Relaxed surfaces of Sc2Pd6B (R-3m)

Miller indices refer to the conventional cell with roughly a = 5.9 Å, c = 13.6 Å. A slab's termination, or an adsorbate's site, needn't be the most stable one. Unless it was free, the lattice is the bulk crystal's, which may come from another functional.

A (10-11) slab (3 B, 18 Pd and 6 Sc atoms), relaxed in r2SCAN:
27
Lattice="5.6666 0 0 -2.6485 5.0096 0 0 0 26.8808" pbc="T T F"
Pd 1.612 0.804 7.498
Pd 4.357 0.789 7.464
Pd 3.061 3.209 7.498
Sc 0.24 3.269 7.593
B -2.526 4.936 8.637
Sc 3.03 1.588 9.731
Pd 0.195 1.621 9.952
Pd -1.107 4.081 9.958
Pd 1.677 4.08 9.952
Pd -1.18 2.46 12.231
Pd 1.597 2.452 12.215
Pd 0.292 4.903 12.231
Sc -2.534 4.941 12.287
B 3.018 1.596 13.44
Pd 1.549 0.731 14.649
Sc 0.255 3.26 14.594
Pd 3.096 3.298 14.649
Pd 4.439 0.74 14.665
Pd 0.175 1.571 16.928
Pd -1.172 4.12 16.923
Pd 1.711 4.121 16.928
Sc 3.006 1.603 17.149
B 0.247 3.265 18.243
Sc -2.519 4.932 19.287
Pd -1.243 2.388 19.382
Pd 1.68 2.402 19.417
Pd 0.327 4.992 19.382

A (0001) slab (3 B, 18 Pd and 6 Sc atoms), relaxed in r2SCAN:
27
Lattice="5.8485 0 0 -2.9243 5.065 0 0 0 26.3342" pbc="T T F"
Pd 2.924 0.078 7.4
Pd 1.53 2.493 7.4
Pd 4.319 2.493 7.4
Sc 0 0 7.465
B 0 3.377 8.478
Sc 2.924 1.688 9.607
Pd 0 1.651 9.747
Pd -1.495 4.24 9.747
Pd 1.495 4.24 9.747
Pd 1.422 0.821 11.999
Pd 4.426 0.821 11.999
Sc 0 3.377 12.036
Pd 2.924 3.423 11.999
B 2.924 1.688 13.167
Sc 0 0 14.299
Pd -1.422 2.555 14.335
Pd 1.422 2.555 14.335
Pd 0 5.019 14.335
Pd 0 1.726 16.587
Pd -1.429 4.202 16.587
Pd 1.429 4.202 16.587
Sc 2.924 1.688 16.728
B 0 0 17.856
Pd 1.53 0.883 18.934
Pd 4.319 0.883 18.934
Pd 2.924 3.298 18.934
Sc 0 3.377 18.869

A (01-12) slab (3 B, 18 Pd and 6 Sc atoms), relaxed in r2SCAN with the first 9 atoms held:
27
Lattice="5.6666 0 0 0 5.8485 0 0 0 25.1432" pbc="T T F"
Pd 1.575 1.409 11.518
B 3.018 2.924 11.537
Pd 1.575 4.44 11.518
Pd 4.461 1.409 11.556
Pd 4.461 4.44 11.556
Pd 0.248 0 13.515
Sc 3.087 0 13.587
Sc 0.3 2.924 13.553
Pd 3.14 2.924 13.626
B 0.166 0 7.431
Pd 4.396 1.487 7.549
Pd 4.396 4.361 7.549
Pd 1.603 1.485 7.554
Pd 1.603 4.363 7.554
Sc 3.009 0 9.405
Sc 0.172 2.924 9.415
Pd 3.007 2.924 9.465
Pd 0.164 0 9.57
B 0.289 0 15.644
Pd 1.729 1.515 15.6
Pd 4.512 1.511 15.602
Pd 1.729 4.334 15.6
Pd 4.512 4.338 15.602
Pd 3.121 2.924 17.522
Sc 3.131 0 17.585
Sc 0.281 2.924 17.619
Pd 0.296 0 17.674

A (11-20) slab (4 B, 24 Pd and 8 Sc atoms), relaxed in r2SCAN:
36
Lattice="5.6666 0 0 -0.3696 8.1351 0 0 0 26.7039" pbc="T T F"
Pd 4.129 4.045 7.545
Pd 1.168 4.09 7.545
B 2.649 4.068 8.938
Sc 5.558 2.177 9.027
Sc -0.261 5.958 9.027
Pd 2.737 1.99 9.101
Pd 2.56 6.145 9.101
Pd 4.246 0.029 10.304
Pd 1.051 8.106 10.304
Pd 1.213 4.068 10.552
Pd 4.084 4.067 10.552
B 0 0 11.826
Sc 2.731 1.978 11.861
Pd 5.547 2.083 11.912
Pd -0.25 6.052 11.912
Sc 2.566 6.157 11.861
Pd 1.215 4.072 13.335
Pd 4.082 4.064 13.335
Pd 4.233 0.004 13.369
Pd 1.064 8.131 13.369
Pd 2.768 1.984 14.792
Sc -0.083 2.09 14.843
Sc 5.38 6.045 14.843
Pd 2.529 6.151 14.792
B 2.649 4.068 14.878
Pd 1.435 0 16.151
Pd 4.231 0 16.151
Pd 4.069 4.039 16.4
Pd 1.228 4.096 16.4
Pd -0.088 2.077 17.603
Pd 5.385 6.058 17.603
Sc 2.757 1.89 17.677
Sc 2.54 6.245 17.677
B 0 0 17.766
Pd 4.186 0.022 19.159
Pd 1.111 8.113 19.159
